Relaxed structures from a DFT study of a vacancy of Zr in free-standing monolayer 1T-ZrS2

They can include metastable forms and reference structures, such as a clean host or a free molecule. Learned potentials proposed many of the starting structures, and made any amorphous part.

A slab (S72Zr35, charge +2), relaxed in r2SCAN+rVV10:
107
Lattice="22.0701 0 0 -11.035 19.1132 0 0 0 19" pbc="T T F"
S 2.001 1.025 7.664
S 3.779 4.298 7.827
S -0.124 4.364 7.777
S -1.902 7.502 7.942
S 1.879 7.494 7.926
S 5.609 1.034 7.983
S 18.231 4.296 7.976
S -3.724 10.655 8.037
S 0.02 10.679 7.995
S 7.394 4.231 8.076
S 5.559 7.445 8.052
S 16.474 7.462 8.058
S 14.654 10.612 8.142
S 3.738 10.663 8.068
S -5.575 13.795 8.121
S -1.831 13.843 8.07
S 1.897 13.856 8.107
S -3.688 16.991 8.112
S 0.045 17.009 8.149
S 9.22 1.04 8.159
S 12.952 1.044 8.21
S 16.698 1.015 8.231
S 11.047 4.224 8.174
S 14.696 4.226 8.17
S 9.216 7.424 8.165
S 12.846 7.424 8.177
S 7.409 10.62 8.171
S 5.617 13.846 8.203
S -7.572 16.788 8.209
S 3.781 17.026 8.209
S 11.029 10.626 8.264
S 12.802 13.825 8.344
S 9.264 13.868 8.405
S 7.637 16.971 8.438
S 20.69 1.099 8.57
Zr 1.83 3.113 8.915
Zr 3.631 0.058 9.167
Zr -1.951 3.476 9.331
Zr 0.034 6.422 9.289
Zr 5.485 3.177 9.411
Zr 3.639 6.335 9.405
Zr -3.715 6.492 9.419
Zr -1.82 9.598 9.398
Zr 1.847 9.58 9.425
Zr 7.332 6.337 9.532
Zr 5.495 9.5 9.537
Zr -5.514 9.571 9.519
Zr 3.693 12.743 9.549
Zr -3.666 12.76 9.491
Zr 0.014 12.76 9.486
Zr -1.823 15.933 9.546
Zr -5.494 15.955 9.519
Zr 11.031 0.006 9.607
Zr 9.181 3.162 9.584
Zr 12.87 3.182 9.632
Zr 16.545 3.237 9.63
Zr 11.014 6.328 9.625
Zr 14.689 6.368 9.586
Zr 7.343 12.62 9.65
Zr 14.745 12.658 9.588
Zr 1.858 15.931 9.592
Zr 5.532 15.944 9.625
Zr -3.709 19.107 9.606
Zr 14.729 0.017 9.694
Zr 18.42 0.089 9.724
Zr 9.193 9.485 9.664
Zr 12.865 9.501 9.657
Zr 11.047 12.628 9.827
S 11.188 17.906 9.889
Zr -9.066 15.712 9.977
Zr 9.09 15.69 10.089
S -0.235 1.825 10.197
S 3.463 2.121 10.648
S 1.773 5.157 10.643
S -1.798 5.408 10.836
S 0.003 8.486 10.812
S 5.427 5.255 10.884
S 3.628 8.443 10.888
S -3.636 8.523 10.904
S -1.822 11.677 10.901
S 1.838 11.665 10.925
S -5.646 18.099 10.882
S 7.255 2.141 10.96
S 11.018 2.115 11.048
S 18.475 2.267 10.998
S 9.148 5.283 11.021
S 16.614 5.375 10.975
S 7.297 8.434 11.015
S 14.768 8.484 11.021
S 5.484 11.635 11.027
S -5.467 11.669 10.991
S -3.686 14.868 10.96
S 0.012 14.853 10.981
S 3.717 14.866 11.03
S -1.847 18.038 11.012
S 14.753 2.148 11.075
S 12.887 5.305 11.057
S 11.033 8.443 11.09
S 12.958 11.602 11.131
S 1.879 18.043 11.061
S -9.187 18.054 11.082
S 5.644 18.088 11.128
S 9.145 11.585 11.153
S -7.215 14.783 11.186
S 9.567 17.971 11.221
S 11.092 14.713 11.336
S 7.254 14.763 11.285

A slab (S72Zr35, charge +2), relaxed in r2SCAN+rVV10:
107
Lattice="22.0701 0 0 -11.035 19.1132 0 0 0 19" pbc="T T F"
S 2.059 1.187 7.264
S 5.683 1.123 7.679
S 3.815 4.361 7.679
S -0.23 4.219 7.835
S -7.499 16.804 7.84
S -1.935 7.419 7.939
S 1.86 7.468 7.857
S 0.015 10.635 7.914
S -5.579 13.73 7.939
S -1.818 13.809 7.914
S -3.638 16.991 7.856
S 9.26 1.087 8.002
S 7.437 4.294 7.956
S 5.571 7.477 8.003
S -3.739 10.584 7.96
S 3.737 10.667 8.023
S 1.908 13.844 8.042
S 0.071 17.016 8.022
S 18.289 4.212 8.123
S 11.094 4.27 8.146
S 16.482 7.404 8.104
S 9.244 7.474 8.146
S 14.652 10.574 8.104
S 12.792 13.741 8.129
S 12.957 1.081 8.179
S 12.88 7.437 8.22
S 7.414 10.682 8.18
S 5.598 13.903 8.229
S 3.804 17.01 8.228
S 14.757 4.221 8.258
S 11.034 10.672 8.26
S 16.75 0.982 8.479
S 9.227 14.016 8.482
S 7.558 17.106 8.625
Zr 3.666 0.092 8.712
Zr 1.913 3.128 8.71
S 20.761 0.8 8.814
S 11.071 17.58 8.818
Zr 5.53 3.193 9.217
Zr 0.052 6.4 9.225
Zr -5.466 15.959 9.226
Zr 7.341 0.001 9.339
Zr 3.67 6.357 9.339
Zr -1.817 9.575 9.324
Zr -3.652 12.753 9.324
Zr 1.855 9.573 9.359
Zr 0.018 12.753 9.376
Zr -1.816 15.933 9.359
Zr 11.035 0 9.5
Zr 9.19 3.177 9.472
Zr 20.094 3.418 9.492
Zr 7.346 6.372 9.472
Zr -3.734 6.47 9.502
Zr -5.517 9.557 9.502
Zr 5.518 9.557 9.501
Zr -7.3 12.645 9.502
Zr 3.69 12.742 9.531
Zr -9.061 15.696 9.508
Zr 1.845 15.938 9.53
Zr 12.852 3.181 9.643
Zr 11.017 6.362 9.627
Zr 9.181 9.541 9.644
Zr 14.729 0 9.662
Zr 14.687 6.362 9.679
Zr 12.853 9.54 9.68
Zr 7.365 12.757 9.663
Zr 16.501 3.156 9.776
Zr 10.984 12.715 9.779
Zr 5.506 15.921 9.783
S -0.032 1.534 10.185
S -9.724 18.318 10.188
Zr 9.123 15.986 10.293
Zr 7.37 19.022 10.289
S 3.478 2.008 10.377
S 1.81 5.098 10.521
S -5.714 18.132 10.523
S 0.002 8.443 10.744
S -3.722 14.894 10.744
S 7.232 2.104 10.773
S 5.438 5.21 10.773
S 3.622 8.432 10.823
S -1.844 11.678 10.783
S -1.921 18.034 10.822
S -1.757 5.372 10.873
S -3.617 8.541 10.9
S 1.792 11.641 10.857
S -5.447 11.711 10.9
S -0.058 14.845 10.856
S -7.255 14.904 10.879
S 10.964 2.098 10.98
S 9.127 5.27 10.96
S 7.299 8.447 10.98
S 14.774 8.53 11.044
S 5.465 11.638 11
S 3.599 14.821 11.045
S 1.776 18.027 10.999
S 14.674 2.123 11.145
S 12.853 5.305 11.089
S 16.614 5.384 11.064
S 11.02 8.479 11.089
S 9.175 11.647 11.147
S 12.971 11.696 11.065
S 18.534 2.311 11.162
S 11.266 14.896 11.168
S 7.221 14.754 11.324
S 5.353 17.992 11.322
S 8.979 17.929 11.736

A slab (S72Zr35, charge +2, net moment 2 μB), relaxed in r2SCAN+rVV10:
107
Lattice="22.0701 0 0 -11.035 19.1132 0 0 0 19" pbc="T T F"
S 2.016 1.159 7.372
S 5.634 1.093 7.736
S 3.769 4.331 7.729
S -0.207 4.284 7.822
S -1.921 7.446 7.949
S 1.857 7.478 7.888
S -7.429 16.783 7.851
S -3.636 16.977 7.901
S 9.243 1.067 7.998
S 7.397 4.272 7.955
S 5.548 7.472 7.997
S -3.718 10.598 7.983
S 0.019 10.644 7.95
S 3.73 10.673 8.035
S -5.551 13.727 7.97
S -1.809 13.806 7.956
S 0.072 17.003 8.037
S 12.948 1.067 8.146
S 18.282 4.232 8.077
S 11.071 4.259 8.099
S 16.495 7.42 8.071
S 9.222 7.463 8.103
S 14.67 10.583 8.083
S 12.807 13.725 8.108
S 1.91 13.843 8.06
S 14.736 4.229 8.191
S 12.87 7.436 8.156
S 7.401 10.681 8.153
S 11.031 10.656 8.207
S 5.601 13.897 8.209
S 3.802 17.01 8.205
S 16.738 0.996 8.401
S 9.237 13.994 8.414
S 7.567 17.108 8.544
Zr 3.622 0.041 8.821
S 20.698 0.945 8.767
Zr 1.851 3.117 8.81
S 11.17 17.436 8.757
Zr 5.49 3.168 9.255
Zr 0.037 6.396 9.26
Zr -5.475 15.944 9.287
Zr 9.172 3.169 9.444
Zr 3.655 6.35 9.354
Zr 7.33 6.359 9.449
Zr -1.814 9.577 9.366
Zr 1.857 9.576 9.391
Zr -3.647 12.752 9.374
Zr 0.03 12.758 9.417
Zr -1.812 15.932 9.397
Zr -3.71 19.102 9.361
Zr 11.036 0.001 9.494
Zr -1.964 3.404 9.474
Zr -3.727 6.457 9.479
Zr -5.516 9.557 9.493
Zr 5.52 9.558 9.496
Zr -7.305 12.657 9.506
Zr 3.708 12.756 9.541
Zr -9.067 15.711 9.514
Zr 1.866 15.945 9.543
Zr 14.747 0.012 9.632
Zr 12.85 3.182 9.589
Zr 11.007 6.356 9.568
Zr 14.684 6.362 9.611
Zr 9.181 9.539 9.598
Zr 12.852 9.537 9.62
Zr 7.385 12.768 9.643
Zr 16.513 3.169 9.704
Zr 11.001 12.718 9.731
Zr 5.547 15.945 9.739
S -0.128 1.684 10.243
Zr 9.19 16 10.186
S -9.654 18.166 10.237
Zr 7.413 19.072 10.178
S 3.474 2.01 10.454
S 1.8 5.122 10.58
S -5.697 18.116 10.593
S 7.24 2.104 10.786
S 5.439 5.218 10.784
S 3.637 8.436 10.839
S 0.006 8.46 10.782
S -1.832 11.678 10.829
S -3.695 14.883 10.797
S -1.907 18.045 10.843
S 10.966 2.111 10.95
S 9.13 5.27 10.927
S -1.77 5.39 10.879
S -3.632 8.53 10.903
S -5.456 11.693 10.914
S 1.814 11.652 10.885
S -7.243 14.881 10.911
S -0.033 14.855 10.887
S 12.847 5.308 11.03
S 16.588 5.388 11.018
S 7.309 8.441 10.955
S 11.02 8.468 11.036
S 14.756 8.515 11.003
S 5.488 11.643 10.995
S 12.961 11.666 11.039
S 3.639 14.841 11.035
S 1.794 18.046 10.99
S 14.672 2.138 11.089
S 18.47 2.335 11.14
S 9.183 11.634 11.104
S 11.25 14.83 11.168
S 7.27 14.784 11.267
S 5.402 18.019 11.261
S 9.019 17.954 11.628

A slab (S72Zr35), relaxed in r2SCAN+rVV10:
107
Lattice="22.0701 0 0 -11.035 19.1132 0 0 0 19" pbc="T T F"
S 0 4.279 7.92
S 3.752 4.291 7.93
S 18.32 4.29 7.93
S 9.189 1.074 8.001
S 12.881 1.074 8.001
S -1.879 7.454 8.019
S 1.88 7.454 8.02
S 0.001 10.618 8.027
S -1.856 13.785 8.033
S 1.856 13.784 8.034
S -3.718 16.952 8.024
S 0 16.973 7.997
S 3.717 16.951 8.024
S 1.659 1.022 8.075
S 5.427 1.047 8.085
S 16.643 1.046 8.085
S 20.405 1.021 8.071
S 7.333 4.252 8.07
S 11.036 4.264 8.054
S 14.738 4.252 8.07
S 5.525 7.429 8.087
S 9.194 7.433 8.117
S 12.877 7.433 8.117
S 16.546 7.428 8.087
S -3.705 10.617 8.068
S 3.705 10.618 8.069
S 7.369 10.609 8.127
S 11.036 10.606 8.146
S 14.701 10.609 8.127
S -5.55 13.795 8.104
S 5.549 13.795 8.105
S 11.035 16.851 8.138
S -7.373 17.023 8.143
S 7.373 17.022 8.143
S 9.19 13.775 8.155
S 12.88 13.775 8.155
Zr 1.982 3.325 9.21
Zr 20.09 3.322 9.209
S -0.004 0.92 9.353
Zr 0 6.418 9.38
Zr -1.851 15.93 9.449
Zr 1.851 15.93 9.45
Zr -3.704 19.087 9.379
Zr 0 19.09 9.427
Zr 3.704 19.087 9.379
Zr 5.558 3.13 9.517
Zr 16.513 3.13 9.517
Zr 9.206 3.175 9.469
Zr 12.865 3.175 9.469
Zr -3.711 6.447 9.533
Zr 3.712 6.449 9.533
Zr 7.362 6.365 9.547
Zr 11.036 6.378 9.542
Zr 14.709 6.365 9.546
Zr -1.838 9.589 9.467
Zr 1.838 9.589 9.469
Zr 5.551 9.596 9.54
Zr 16.52 9.595 9.539
Zr -3.692 12.749 9.511
Zr 3.692 12.749 9.513
Zr 0 12.767 9.468
Zr 9.202 9.566 9.578
Zr 12.869 9.566 9.579
Zr 7.396 12.783 9.601
Zr 11.035 12.77 9.581
Zr 14.674 12.783 9.6
Zr -5.559 15.901 9.552
Zr 5.559 15.9 9.552
Zr 9.275 16.012 9.589
Zr 12.795 16.012 9.589
Zr -7.411 19.012 9.73
Zr 7.409 19.011 9.729
S -1.792 5.235 10.823
S 1.793 5.237 10.824
S 7.354 2.088 10.909
S 11.035 2.097 10.895
S 14.717 2.087 10.908
S 3.539 2.228 10.87
S 18.533 2.227 10.87
S 5.489 5.29 10.943
S 16.582 5.289 10.943
S 0 8.468 10.886
S -1.821 11.677 10.923
S 1.821 11.677 10.924
S -3.644 14.869 10.937
S 0 14.877 10.893
S 3.643 14.87 10.938
S -1.844 18.061 10.861
S 1.844 18.061 10.861
S 9.193 5.266 10.956
S 12.879 5.266 10.956
S -3.642 8.489 10.957
S 3.643 8.489 10.958
S 7.34 8.474 10.993
S 11.035 8.461 11.009
S 14.731 8.473 10.994
S -5.479 11.661 10.989
S 5.48 11.661 10.99
S 9.194 11.656 11.032
S 12.876 11.656 11.032
S -7.315 14.846 11.025
S 7.315 14.846 11.025
S -5.442 18.049 10.975
S 5.441 18.049 10.975
S 11.035 14.84 11.058
S -9.096 18.01 11.08
S 9.095 18.01 11.079

A slab (S72Zr35), relaxed in r2SCAN+rVV10:
107
Lattice="22.0701 0 0 -11.035 19.1132 0 0 0 19" pbc="T T F"
S 1.987 1.155 7.406
S 5.607 1.073 7.775
S -0.212 4.346 7.831
S 3.726 4.332 7.772
S -7.386 16.768 7.837
S 1.84 7.488 7.936
S -3.64 16.976 7.941
S 9.22 1.06 8.012
S 7.363 4.26 7.966
S -1.916 7.471 7.985
S 5.522 7.469 8.011
S -3.706 10.613 8.008
S 0.016 10.656 7.989
S 3.716 10.679 8.049
S -5.532 13.732 7.99
S -1.808 13.813 7.991
S 12.931 1.067 8.126
S 11.041 4.252 8.081
S 18.265 4.266 8.066
S 12.856 7.433 8.122
S 16.498 7.436 8.067
S 9.195 7.451 8.082
S 14.679 10.585 8.07
S 7.383 10.68 8.128
S 12.819 13.7 8.073
S 1.902 13.849 8.074
S 0.062 17.004 8.05
S 14.711 4.24 8.157
S 11.02 10.635 8.161
S 5.594 13.91 8.192
S 3.801 17.014 8.191
S 16.74 1.012 8.36
S 9.239 14.004 8.366
S 7.581 17.127 8.519
S 20.625 1.048 8.729
S 11.215 17.354 8.738
Zr 3.566 0.009 8.853
Zr 1.784 3.097 8.851
Zr 5.445 3.153 9.276
Zr 0.016 6.397 9.333
Zr -5.497 15.942 9.34
Zr 9.152 3.166 9.447
Zr 3.631 6.343 9.388
Zr 7.311 6.356 9.447
Zr -1.819 9.587 9.411
Zr 1.852 9.581 9.429
Zr -3.65 12.758 9.415
Zr -1.821 15.94 9.432
Zr -3.734 19.099 9.392
Zr 11.032 0.007 9.496
Zr -1.969 3.411 9.493
Zr 10.995 6.357 9.537
Zr -3.73 6.461 9.494
Zr -5.521 9.563 9.495
Zr 5.514 9.564 9.496
Zr -7.312 12.666 9.498
Zr 0.033 12.77 9.453
Zr 3.717 12.771 9.545
Zr -9.075 15.716 9.503
Zr 1.875 15.96 9.545
Zr 14.762 0.028 9.602
Zr 12.848 3.187 9.559
Zr 14.678 6.368 9.576
Zr 9.176 9.546 9.563
Zr 12.847 9.54 9.58
Zr 7.398 12.783 9.606
Zr 16.523 3.185 9.654
Zr 11.013 12.729 9.66
Zr 5.582 15.974 9.721
Zr 18.497 0.005 10.146
Zr 9.244 16.03 10.148
S -0.188 1.774 10.262
S -9.596 18.078 10.27
S 3.448 2.001 10.48
S 1.789 5.125 10.631
S -5.711 18.115 10.635
S 7.228 2.113 10.803
S 5.435 5.218 10.802
S 0.008 8.493 10.831
S -3.683 14.886 10.835
S 10.966 2.123 10.942
S 9.127 5.278 10.917
S -1.791 5.429 10.922
S 3.645 8.449 10.864
S 7.312 8.448 10.943
S -3.652 8.543 10.921
S -5.47 11.691 10.925
S -1.827 11.694 10.869
S 1.832 11.676 10.909
S -7.236 14.86 10.929
S -0.013 14.874 10.91
S -1.902 18.059 10.867
S 12.835 5.314 11
S 16.559 5.396 11.002
S 11.012 8.471 11.002
S 14.734 8.514 10.982
S 5.505 11.658 10.982
S 12.945 11.655 11.007
S 3.663 14.866 11.027
S 1.807 18.066 10.981
S 14.667 2.152 11.052
S 9.188 11.638 11.057
S 18.413 2.36 11.159
S 7.301 14.794 11.224
S 11.241 14.779 11.165
S 5.419 18.053 11.222
S 9.039 17.972 11.594

A slab (S72Zr35, charge +1, net moment 1 μB), relaxed in r2SCAN+rVV10:
107
Lattice="22.0701 0 0 -11.035 19.1132 0 0 0 19" pbc="T T F"
S 2.017 1.162 7.343
S 5.643 1.088 7.73
S 3.766 4.34 7.731
S -0.218 4.287 7.836
S -7.43 16.777 7.835
S 1.853 7.479 7.91
S -3.63 16.975 7.908
S 9.242 1.063 8.009
S 7.399 4.27 7.957
S -1.921 7.445 7.974
S 5.543 7.469 8.01
S -3.715 10.595 8.001
S 0.019 10.642 7.975
S -5.546 13.723 7.974
S -1.807 13.804 7.974
S 18.284 4.229 8.101
S 11.067 4.252 8.105
S 16.498 7.416 8.087
S 9.218 7.455 8.106
S 14.674 10.576 8.088
S 3.723 10.67 8.052
S 12.807 13.716 8.101
S 1.905 13.839 8.078
S 0.069 16.999 8.05
S 12.945 1.063 8.152
S 14.738 4.223 8.202
S 12.87 7.428 8.162
S 11.028 10.648 8.202
S 7.394 10.675 8.153
S 5.591 13.9 8.218
S 3.801 17.002 8.217
S 16.746 0.991 8.419
S 9.233 14.003 8.419
S 7.567 17.109 8.567
Zr 3.614 0.042 8.788
S 20.683 0.945 8.77
Zr 1.845 3.104 8.788
S 11.161 17.435 8.769
Zr 5.486 3.165 9.243
Zr 0.037 6.395 9.287
Zr -5.477 15.945 9.286
Zr 3.651 6.343 9.371
Zr -1.815 9.577 9.39
Zr 1.856 9.573 9.417
Zr -3.647 12.75 9.39
Zr 0.029 12.757 9.439
Zr -1.815 15.931 9.415
Zr -3.713 19.1 9.369
Zr 9.171 3.165 9.455
Zr -1.965 3.402 9.499
Zr 7.328 6.356 9.455
Zr -3.728 6.458 9.503
Zr -5.517 9.555 9.507
Zr 5.518 9.554 9.506
Zr -7.305 12.652 9.504
Zr -9.069 15.707 9.498
Zr 0.001 19.111 9.504
Zr 14.749 0.009 9.633
Zr 12.85 3.178 9.593
Zr 11.007 6.352 9.573
Zr 14.683 6.359 9.62
Zr 9.18 9.536 9.594
Zr 12.85 9.533 9.62
Zr 3.708 12.752 9.556
Zr 7.384 12.765 9.634
Zr 1.865 15.944 9.554
Zr 16.512 3.165 9.718
Zr 10.999 12.714 9.717
Zr 5.549 15.944 9.759
S -0.126 1.676 10.231
Zr 9.191 16.005 10.212
S -9.646 18.164 10.229
Zr 7.423 19.067 10.212
S 3.467 1.999 10.433
S 1.801 5.104 10.584
S -5.712 18.118 10.583
S 7.232 2.105 10.787
S 5.442 5.206 10.788
S 0.007 8.459 10.806
S -1.835 11.681 10.849
S -3.704 14.888 10.805
S 9.13 5.268 10.932
S -1.77 5.39 10.901
S 3.641 8.432 10.856
S -3.637 8.531 10.923
S -5.463 11.695 10.923
S 1.818 11.654 10.906
S -7.251 14.883 10.901
S -0.032 14.858 10.905
S -1.91 18.047 10.854
S 10.967 2.109 10.958
S 12.844 5.304 11.035
S 16.583 5.384 11.032
S 7.312 8.439 10.959
S 11.017 8.468 11.036
S 14.75 8.513 11.01
S 5.493 11.641 10.999
S 12.956 11.666 11.033
S 1.795 18.046 10.998
S 14.668 2.133 11.097
S 9.183 11.633 11.097
S 3.638 14.841 11.051
S 18.468 2.332 11.165
S 11.255 14.825 11.164
S 7.271 14.77 11.272
S 5.394 18.021 11.272
S 9.019 17.947 11.657

A slab (S72Zr35, charge +1, net moment 1 μB), relaxed in r2SCAN+rVV10:
107
Lattice="22.0701 0 0 -11.035 19.1132 0 0 0 19" pbc="T T F"
S -0.002 4.28 7.799
S 3.765 4.285 7.832
S 18.302 4.284 7.834
S -1.888 7.465 7.895
S 1.886 7.466 7.895
S -0.001 10.64 7.917
S 1.652 1.012 7.987
S 5.405 1.021 8.048
S 20.401 1.014 7.985
S 9.18 1.069 7.966
S 12.888 1.069 7.968
S 7.333 4.243 8.005
S 14.736 4.243 8.008
S 11.034 4.261 8.002
S 5.538 7.439 7.989
S 16.53 7.438 7.989
S -3.718 10.638 7.973
S 3.716 10.639 7.973
S -1.864 13.807 7.964
S 1.862 13.807 7.965
S -3.734 16.962 7.994
S -0.001 16.986 7.958
S 3.733 16.963 7.997
S 16.662 1.021 8.054
S 9.201 7.45 8.054
S 12.868 7.449 8.055
S 7.391 10.641 8.069
S 14.677 10.639 8.068
S 11.034 10.66 8.142
S -5.572 13.812 8.06
S 5.57 13.814 8.063
S 9.241 13.86 8.221
S 12.829 13.854 8.217
S -7.437 16.973 8.186
S 7.435 16.974 8.194
S 11.032 16.793 8.256
Zr 1.977 3.335 9.096
Zr 20.092 3.336 9.1
Zr -0.001 6.429 9.246
S -0.01 0.972 9.266
Zr -1.838 9.592 9.349
Zr 1.835 9.593 9.348
Zr 9.202 3.184 9.422
Zr 12.866 3.184 9.423
Zr -3.708 6.453 9.414
Zr 3.706 6.454 9.415
Zr 5.542 9.592 9.447
Zr 16.526 9.592 9.446
Zr -3.685 12.748 9.44
Zr 3.684 12.748 9.442
Zr -0.001 12.768 9.377
Zr -1.845 15.93 9.404
Zr 1.843 15.93 9.405
Zr -3.695 19.098 9.357
Zr -0.001 19.097 9.397
Zr 3.693 19.099 9.361
Zr 5.548 3.145 9.457
Zr 16.521 3.144 9.461
Zr 7.357 6.369 9.463
Zr 11.034 6.375 9.481
Zr 14.711 6.369 9.465
Zr 9.202 9.556 9.535
Zr 12.867 9.556 9.534
Zr 7.385 12.763 9.55
Zr -5.533 15.904 9.513
Zr 5.53 15.906 9.518
Zr 14.684 12.762 9.55
Zr 11.035 12.749 9.665
Zr -7.388 19.019 9.673
Zr 7.385 19.019 9.681
Zr -9.198 15.961 9.824
Zr 9.196 15.963 9.834
S -1.788 5.253 10.702
S 1.785 5.251 10.701
S 11.033 2.108 10.85
S 3.51 2.242 10.787
S 18.558 2.244 10.791
S -3.637 8.494 10.846
S -0.001 8.471 10.761
S 3.635 8.494 10.846
S -1.817 11.668 10.829
S 1.814 11.668 10.829
S -0.002 14.865 10.834
S -1.85 18.06 10.826
S 1.845 18.06 10.828
S 7.339 2.103 10.859
S 14.728 2.104 10.862
S 5.47 5.304 10.853
S 9.182 5.28 10.892
S 12.885 5.28 10.892
S 16.598 5.306 10.856
S 7.32 8.473 10.917
S 14.747 8.474 10.917
S -5.471 11.652 10.916
S 5.47 11.653 10.917
S -3.637 14.86 10.889
S 3.633 14.86 10.892
S -5.467 18.061 10.949
S 11.034 8.459 10.959
S 9.157 11.638 11.022
S 12.912 11.637 11.022
S -9.184 18.084 11.034
S 5.461 18.06 10.954
S 9.175 18.085 11.047
S -7.254 14.81 11.057
S 7.252 14.809 11.061
S 11.037 14.803 11.201

A slab (S72Zr35, charge +2), relaxed in HSE06:
107
Lattice="22.0655 0 0 -11.0328 19.1093 0 0 0 19" pbc="T T F"
S 2.024 1.029 7.654
S -0.114 4.363 7.745
S 3.785 4.298 7.819
S 18.213 4.301 7.944
S -1.903 7.503 7.917
S 1.883 7.496 7.909
S 5.613 1.036 7.985
S 16.463 7.469 8.046
S -3.731 10.659 8.029
S 0.02 10.681 7.982
S 7.394 4.234 8.078
S 5.561 7.446 8.051
S 3.74 10.662 8.065
S -5.582 13.797 8.131
S -1.836 13.844 8.068
S 1.896 13.853 8.104
S -3.691 16.989 8.118
S 0.041 17.007 8.149
S 9.216 1.043 8.162
S 12.944 1.044 8.205
S 16.688 1.01 8.215
S 11.039 4.229 8.176
S 14.685 4.229 8.158
S 9.212 7.43 8.174
S 12.837 7.432 8.181
S 7.409 10.619 8.182
S 14.643 10.619 8.151
S 5.616 13.841 8.21
S -7.577 16.782 8.23
S 3.777 17.02 8.207
S 11.023 10.633 8.285
S 12.794 13.831 8.372
S 9.259 13.868 8.431
S 20.686 1.095 8.549
S 7.634 16.955 8.454
Zr 1.837 3.11 8.895
Zr 3.636 0.065 9.164
Zr -1.948 3.478 9.265
Zr 0.033 6.425 9.256
Zr 5.488 3.181 9.402
Zr 3.636 6.334 9.387
Zr -3.717 6.493 9.387
Zr -1.824 9.598 9.37
Zr 1.845 9.579 9.407
Zr 7.329 6.338 9.53
Zr 5.49 9.495 9.532
Zr -5.516 9.571 9.508
Zr 3.689 12.74 9.541
Zr -3.668 12.76 9.484
Zr 0.011 12.757 9.472
Zr -1.824 15.93 9.54
Zr -5.494 15.955 9.523
Zr 11.026 0.009 9.599
Zr 9.179 3.164 9.582
Zr 12.867 3.185 9.618
Zr 16.541 3.24 9.601
Zr 11.01 6.328 9.623
Zr 14.684 6.369 9.57
Zr 14.741 12.657 9.597
Zr 1.853 15.928 9.582
Zr 5.521 15.939 9.623
Zr -3.706 19.106 9.602
Zr 14.719 0.019 9.68
Zr 18.405 0.095 9.704
Zr 9.191 9.483 9.674
Zr 12.861 9.5 9.665
Zr 7.336 12.61 9.657
Zr 11.044 12.627 9.847
S 11.196 17.902 9.886
Zr -9.06 15.711 10.002
Zr 9.069 15.677 10.112
S -0.253 1.835 10.168
S 3.46 2.127 10.629
S 1.767 5.156 10.608
S -1.799 5.396 10.783
S -0.003 8.479 10.777
S 7.253 2.144 10.949
S 5.42 5.257 10.868
S 16.615 5.373 10.941
S 3.619 8.44 10.868
S -3.632 8.516 10.872
S -1.823 11.668 10.877
S 1.831 11.659 10.904
S -3.684 14.864 10.95
S -5.641 18.102 10.873
S 11.019 2.117 11.033
S 14.753 2.151 11.048
S 18.476 2.273 10.952
S 9.145 5.284 11.012
S 12.888 5.304 11.04
S 7.289 8.432 11.009
S 14.769 8.479 11.008
S 5.473 11.63 11.019
S -5.463 11.664 10.98
S 0.011 14.847 10.964
S 3.709 14.862 11.017
S -1.844 18.035 11
S 1.878 18.04 11.043
S 11.03 8.44 11.089
S 12.957 11.6 11.137
S -9.186 18.057 11.083
S 5.639 18.093 11.107
S 9.135 11.582 11.158
S -7.206 14.781 11.193
S 9.584 17.964 11.207
S 11.083 14.718 11.346
S 7.232 14.754 11.29

A slab (S72Zr35, charge +1, net moment 1 μB), relaxed in HSE06:
107
Lattice="22.0655 0 0 -11.0328 19.1093 0 0 0 19" pbc="T T F"
S 0.001 4.282 7.793
S 3.78 4.296 7.827
S 18.29 4.29 7.83
S -1.89 7.464 7.897
S 1.891 7.466 7.897
S 0 10.636 7.919
S 1.644 1.023 7.993
S 20.41 1.018 7.985
S 9.18 1.069 7.97
S 12.884 1.069 7.972
S 7.335 4.244 8.011
S 14.732 4.243 8.012
S 11.033 4.262 8.008
S 5.541 7.44 7.997
S 16.526 7.437 7.997
S -3.718 10.634 7.977
S 3.718 10.635 7.978
S -1.863 13.802 7.967
S 1.862 13.802 7.968
S -3.733 16.956 7.998
S -0.001 16.981 7.961
S 3.731 16.956 8
S 5.407 1.017 8.058
S 16.655 1.015 8.059
S 9.2 7.448 8.064
S 12.867 7.447 8.064
S 7.391 10.636 8.076
S 14.675 10.635 8.076
S -5.57 13.808 8.065
S 5.569 13.809 8.067
S 11.033 10.659 8.153
S 9.238 13.862 8.238
S 12.826 13.861 8.237
S -7.44 16.966 8.204
S 7.437 16.963 8.206
S 11.032 16.77 8.265
Zr 1.993 3.348 9.075
Zr 20.081 3.34 9.08
Zr 0.001 6.427 9.233
S -0.009 0.989 9.264
Zr -1.836 9.59 9.344
Zr 1.835 9.591 9.344
Zr 9.203 3.183 9.419
Zr 12.863 3.182 9.421
Zr -3.708 6.454 9.413
Zr 3.71 6.459 9.414
Zr 5.543 9.591 9.45
Zr 16.523 9.589 9.449
Zr -3.684 12.742 9.436
Zr 3.683 12.743 9.438
Zr -0.001 12.764 9.372
Zr -1.843 15.925 9.399
Zr 1.841 15.925 9.4
Zr -3.693 19.094 9.355
Zr -0.001 19.092 9.393
Zr 3.691 19.093 9.359
Zr 5.553 3.141 9.452
Zr 16.515 3.14 9.452
Zr 7.358 6.368 9.467
Zr 11.034 6.374 9.482
Zr 14.709 6.367 9.468
Zr 9.202 9.554 9.537
Zr 12.865 9.554 9.537
Zr 7.385 12.756 9.548
Zr 14.68 12.755 9.547
Zr -5.525 15.899 9.511
Zr 5.523 15.898 9.514
Zr 11.033 12.749 9.669
Zr -7.387 19.006 9.681
Zr 7.382 19.005 9.681
Zr -9.182 15.954 9.857
Zr 9.18 15.954 9.859
S -1.784 5.247 10.682
S 1.787 5.249 10.682
S 0 8.465 10.746
S 7.34 2.102 10.85
S 11.032 2.106 10.84
S 18.559 2.247 10.768
S 3.509 2.251 10.765
S 5.471 5.302 10.845
S 16.597 5.301 10.846
S -3.633 8.491 10.838
S 3.633 8.493 10.839
S -1.816 11.663 10.818
S 1.814 11.663 10.818
S -0.002 14.859 10.823
S -1.847 18.054 10.815
S 1.843 18.053 10.817
S 14.725 2.102 10.851
S 9.182 5.276 10.885
S 12.884 5.276 10.885
S 7.32 8.471 10.912
S 14.746 8.471 10.912
S -5.467 11.65 10.908
S 5.467 11.65 10.909
S -3.633 14.854 10.88
S 3.629 14.854 10.882
S -5.459 18.053 10.941
S 5.455 18.052 10.944
S 11.033 8.456 10.953
S 9.154 11.634 11.017
S 12.912 11.634 11.017
S -9.161 18.072 11.049
S -7.24 14.798 11.056
S 7.239 14.797 11.059
S 9.153 18.071 11.053
S 11.033 14.796 11.207
